Relaxed point defects in AgGe3Te4 (Pm-3m)

Each is one defect in a periodic cell, named by the atoms that it adds and removes. Nearby atoms may have rearranged, and its site needn't be the most stable one. Unless it was free, the lattice is the bulk crystal's, which may come from another functional.

One Ge vacancy (Ag6Ge17Te24), relaxed in r2SCAN+rVV10:
47
Lattice="-5.8849 -5.8849 5.8849 -11.7699 0 11.7699 -29.4247 0 11.7699" pbc="T T T"
Te -5.874 -0.004 2.943
Ge -8.831 -2.942 5.897
Ag -11.77 0 5.885
Te -8.823 -0.001 5.885
Te -14.712 -2.942 8.827
Ge -11.661 -2.942 8.784
Ge -20.647 -0.012 8.828
Ge -14.712 -0.024 8.827
Ge -17.763 -2.942 8.871
Te -17.668 -2.942 11.721
Ge -14.715 -2.942 11.748
Te -23.547 -2.942 11.77
Ge -20.593 -2.942 11.757
Ag -29.423 -0.005 11.786
Te -26.482 0 11.77
Te -20.601 -0.001 11.769
Ag -17.655 0 11.77
Ge -23.548 -2.942 14.537
Te -23.55 -5.881 14.712
Te -17.644 -5.881 14.713
Te -32.365 -2.942 14.716
Ge -29.425 -2.942 14.712
Te -26.485 -2.942 14.708
Te -20.597 -2.942 14.712
Te -29.425 -0.011 14.712
Te -23.55 -0.004 14.712
Ge -17.646 -2.942 14.888
Ag -29.426 -5.88 17.638
Te -29.426 -2.942 17.628
Ag -29.426 -0.005 17.638
Te -20.593 -5.884 17.655
Te -35.303 -2.942 17.655
Ge -32.374 -2.942 17.674
Ge -26.479 -2.942 17.677
Te -23.526 -2.942 17.704
Te -32.367 0 17.655
Ge -38.203 -5.873 20.597
Ge -32.417 -5.873 20.598
Ge -26.482 -5.861 20.597
Te -38.248 -2.942 20.601
Te -32.371 -2.942 20.594
Ge -38.203 -0.012 20.597
Te -32.371 -5.884 23.539
Ge -38.245 -2.942 23.521
Ag -41.193 -5.88 23.556
Te -41.193 -2.942 23.566
Te -41.195 -5.873 26.482
